Relaxed structures: P63/mmc Ti2AlN(0001) on P42/mnm SnO2(100)

10 cells of Ti2AlN(0001) on 5 of SnO2(100), with [14-50] along [012]; the film is strained by +2.1% and −2.7% in the plane and +0.2% along its normal. The learned potential PET-MAD placed the film on the substrate, for up to three pairs of terminations. DFT then relaxed up to 6 Å on each side of the interface, with the rest of the substrate held and the rest of the film rigid, and the same atoms of each slab alone.

The interface (20 Al, 20 N, 80 O, 40 Sn and 40 Ti atoms), relaxed in r2SCAN+rVV10:
200
Lattice="-6.4097 4.7519 0 -3.2048 -9.5039 0 0 0 44.8" pbc="T T F"
O -3.206 -7.779 6.597
O -6.411 -3.027 6.597
O -3.206 -3.027 6.597
O -6.41 1.725 6.597
O -3.206 1.725 6.597
Sn -4.808 -7.183 7.631
Sn -8.013 -2.431 7.631
Sn -4.808 -2.431 7.631
Sn -1.603 -2.431 7.631
Sn -4.808 2.321 7.631
O -6.41 -6.079 8.49
O -3.205 -6.079 8.49
O -6.41 -1.327 8.49
O -3.205 -1.327 8.49
O -6.41 3.425 8.49
O -8.013 -3.779 9.148
O -4.809 -3.779 9.148
O -1.604 -3.779 9.148
O -4.809 0.973 9.148
O -1.604 0.973 9.148
Sn -3.206 -9.499 10.033
Sn -6.411 -4.747 10.033
Sn -3.206 -4.747 10.033
Sn -6.411 0.005 10.033
Sn -3.206 0.005 10.033
O -8.013 -5.681 10.941
O -4.809 -5.681 10.941
O -8.013 -0.93 10.941
O -4.809 -0.93 10.941
O -1.604 -0.93 10.941
O -3.205 -8.053 11.492
O -6.41 -3.301 11.492
O -3.205 -3.301 11.492
O -6.41 1.451 11.492
O -3.205 1.451 11.492
Sn -4.807 -7.128 12.405
Sn -8.012 -2.376 12.405
Sn -4.807 -2.376 12.405
Sn -1.602 -2.376 12.405
Sn -4.807 2.376 12.405
O -6.41 -6.204 13.328
O -3.205 -6.204 13.328
O -6.41 -1.452 13.328
O -3.205 -1.452 13.328
O -6.41 3.3 13.328
O -8.012 -3.828 13.857
O -4.807 -3.828 13.857
O -1.602 -3.828 13.857
O -4.807 0.923 13.857
O -1.602 0.924 13.857
Sn -6.41 -4.752 14.781
Sn -3.205 -4.752 14.781
Sn -6.41 0 14.781
Sn -3.205 0 14.781
Sn 0 0 14.781
O -8.012 -5.676 15.704
O -4.807 -5.676 15.704
O -8.012 -0.924 15.704
O -4.807 -0.923 15.704
O -1.602 -0.923 15.704
O -3.205 -8.052 16.233
O -6.41 -3.299 16.233
O -3.205 -3.3 16.233
O -6.41 1.452 16.233
O -3.205 1.452 16.233
Sn -4.807 -7.128 17.157
Sn -8.012 -2.376 17.157
Sn -4.807 -2.376 17.157
Sn -1.602 -2.376 17.157
Sn -4.807 2.376 17.157
O -6.41 -6.204 18.08
O -3.205 -6.204 18.08
O -6.41 -1.452 18.08
O -3.205 -1.452 18.08
O -6.41 3.3 18.08
O -8.012 -3.828 18.609
O -4.807 -3.828 18.609
O -1.602 -3.828 18.609
O -4.807 0.923 18.609
O -1.602 0.924 18.609
Sn -6.41 -4.752 19.533
Sn -3.205 -4.752 19.533
Sn -6.41 0 19.533
Sn -3.205 0 19.533
Sn 0 0 19.533
O -8.01 -5.66 20.502
O -4.809 -5.646 20.504
O -8.009 -0.889 20.494
O -4.807 -0.899 20.477
O -1.594 -0.902 20.477
O -3.197 -3.284 20.938
O -3.216 -8.013 20.971
O -6.415 -3.268 20.951
O -6.375 1.459 20.983
O -3.189 1.464 20.999
Sn -4.802 -7.115 21.936
Sn -8.017 -2.37 21.893
Sn -4.806 -2.39 21.863
Sn -1.583 -2.394 21.857
Sn -4.783 2.358 21.937
O -3.192 -1.555 22.833
O -3.19 -6.243 22.944
O -6.401 -1.538 22.911
O -6.405 3.218 22.924
O -6.408 -6.257 22.957
O -8.018 -3.9 23.244
O -4.791 -3.9 23.267
O -1.58 -3.886 23.263
O -4.746 0.787 23.343
O -1.573 0.882 23.347
Sn -9.577 -4.76 24.316
Sn -6.432 -4.657 24.289
Sn -3.181 -4.654 24.272
Sn -3.101 -0.113 24.307
Sn -6.393 0.011 24.276
O -4.903 -6.407 25.846
O -8.38 -2.473 25.846
O -5.075 -1.93 25.794
O -6.841 2.299 25.821
O -3.969 1.38 25.884
Ti -3.217 -6.031 26.896
Ti -6.728 -2.2 26.859
Ti -1.588 -1.234 26.893
Ti -4.491 -0.34 26.926
Ti -5.169 2.528 26.912
Ti -6.036 -5.115 26.986
Ti -8.942 -4.048 26.956
Ti -3.94 -3.063 26.977
Ti -7.372 0.747 26.961
Ti -2.279 1.658 26.97
N -3.717 -7.575 28.131
N -4.381 -4.721 28.106
N -7.264 -3.777 28.089
N -2.16 -2.807 28.103
N -7.888 -0.933 28.077
N -2.805 0.025 28.119
N -5.675 0.974 28.098
N -6.326 3.831 28.103
N -6.623 -6.643 28.154
N -5.01 -1.882 28.266
Ti -4.893 -6.313 29.3
Ti -7.802 -5.366 29.287
Ti -2.673 -4.419 29.256
Ti -5.57 -3.485 29.29
Ti -8.417 -2.502 29.265
Ti -3.278 -1.569 29.295
Ti -6.209 -0.607 29.275
Ti -1.068 0.335 29.274
Ti -3.973 1.274 29.279
Ti -6.856 2.25 29.273
Al -3.222 -6.035 31.521
Al -6.106 -5.084 31.521
Al -8.991 -4.134 31.521
Al -3.863 -3.183 31.521
Al -6.747 -2.233 31.521
Al -1.62 -1.283 31.521
Al -4.504 -0.332 31.521
Al -7.388 0.618 31.521
Al -2.261 1.568 31.521
Al -5.145 2.519 31.521
Ti -4.924 -6.338 33.73
Ti -7.809 -5.387 33.73
Ti -2.681 -4.437 33.73
Ti -5.565 -3.487 33.73
Ti -8.45 -2.536 33.73
Ti -3.322 -1.586 33.73
Ti -6.206 -0.635 33.73
Ti -1.078 0.315 33.73
Ti -3.963 1.265 33.73
Ti -6.847 2.216 33.73
N -3.745 -7.599 34.895
N -6.629 -6.649 34.895
N -4.386 -4.748 34.895
N -7.27 -3.798 34.895
N -2.142 -2.848 34.895
N -5.027 -1.897 34.895
N -7.911 -0.947 34.895
N -2.783 0.004 34.895
N -5.668 0.954 34.895
N -6.309 3.805 34.895
Ti -3.206 -6.01 36.066
Ti -6.09 -5.06 36.066
Ti -8.975 -4.11 36.066
Ti -3.847 -3.159 36.066
Ti -6.731 -2.209 36.066
Ti -1.604 -1.258 36.066
Ti -4.488 -0.308 36.066
Ti -7.372 0.642 36.066
Ti -2.245 1.593 36.066
Ti -5.129 2.543 36.066
Al -4.893 -6.305 38.299
Al -7.777 -5.355 38.299
Al -2.649 -4.405 38.299
Al -5.534 -3.454 38.299
Al -8.418 -2.504 38.299
Al -3.29 -1.553 38.299
Al -6.175 -0.603 38.299
Al -1.047 0.347 38.299
Al -3.931 1.298 38.299
Al -6.815 2.248 38.299

The strained slab of P63/mmc Ti2AlN(0001) alone (20 Al, 20 N and 40 Ti atoms), relaxed in r2SCAN+rVV10:
80
Lattice="-6.4097 4.7519 0 -3.2048 -9.5039 0 0 0 25.6" pbc="T T F"
Ti -5.381 -7.838 7.135
Ti -3.137 -5.938 7.135
Ti -6.022 -4.987 7.135
Ti -8.906 -4.037 7.135
Ti -3.778 -3.086 7.135
Ti -6.663 -2.136 7.135
Ti -1.535 -1.185 7.135
Ti -4.419 -0.235 7.135
Ti -7.304 0.715 7.135
Ti -5.06 2.616 7.135
N -3.673 -7.527 8.273
N -6.557 -6.577 8.273
N -4.314 -4.676 8.273
N -7.198 -3.725 8.273
N -2.07 -2.775 8.273
N -4.955 -1.824 8.273
N -7.839 -0.874 8.273
N -2.711 0.076 8.273
N -5.595 1.027 8.273
N -6.236 3.878 8.273
Ti -4.848 -6.262 9.438
Ti -7.733 -5.311 9.438
Ti -2.605 -4.361 9.438
Ti -5.489 -3.41 9.438
Ti -8.374 -2.46 9.438
Ti -3.246 -1.51 9.438
Ti -6.13 -0.559 9.438
Ti -1.003 0.391 9.438
Ti -3.887 1.342 9.438
Ti -6.771 2.292 9.438
Al -5.396 -7.877 11.681
Al -3.152 -5.976 11.681
Al -6.036 -5.026 11.681
Al -8.921 -4.075 11.681
Al -3.793 -3.125 11.681
Al -6.677 -2.174 11.681
Al -1.55 -1.224 11.681
Al -4.434 -0.274 11.681
Al -7.318 0.677 11.681
Al -5.075 2.578 11.681
Ti -4.854 -6.279 13.89
Ti -7.739 -5.329 13.89
Ti -2.611 -4.378 13.89
Ti -5.495 -3.428 13.89
Ti -8.38 -2.478 13.89
Ti -3.252 -1.527 13.89
Ti -6.136 -0.577 13.89
Ti -1.009 0.374 13.89
Ti -3.893 1.324 13.89
Ti -6.777 2.274 13.89
N -3.675 -7.541 15.055
N -6.559 -6.59 15.055
N -4.316 -4.689 15.055
N -7.2 -3.739 15.055
N -2.072 -2.789 15.055
N -4.957 -1.838 15.055
N -7.841 -0.888 15.055
N -2.713 0.062 15.055
N -5.598 1.013 15.055
N -6.239 3.864 15.055
Ti -5.38 -7.852 16.226
Ti -3.136 -5.952 16.226
Ti -6.021 -5.001 16.226
Ti -8.905 -4.051 16.226
Ti -3.777 -3.101 16.226
Ti -6.662 -2.15 16.226
Ti -1.534 -1.2 16.226
Ti -4.418 -0.249 16.226
Ti -7.302 0.701 16.226
Ti -5.059 2.602 16.226
Al -4.823 -6.247 18.459
Al -7.707 -5.296 18.459
Al -2.579 -4.346 18.459
Al -5.464 -3.396 18.459
Al -8.348 -2.445 18.459
Al -3.22 -1.495 18.459
Al -6.105 -0.544 18.459
Al -0.977 0.406 18.459
Al -3.861 1.357 18.459
Al -6.745 2.307 18.459
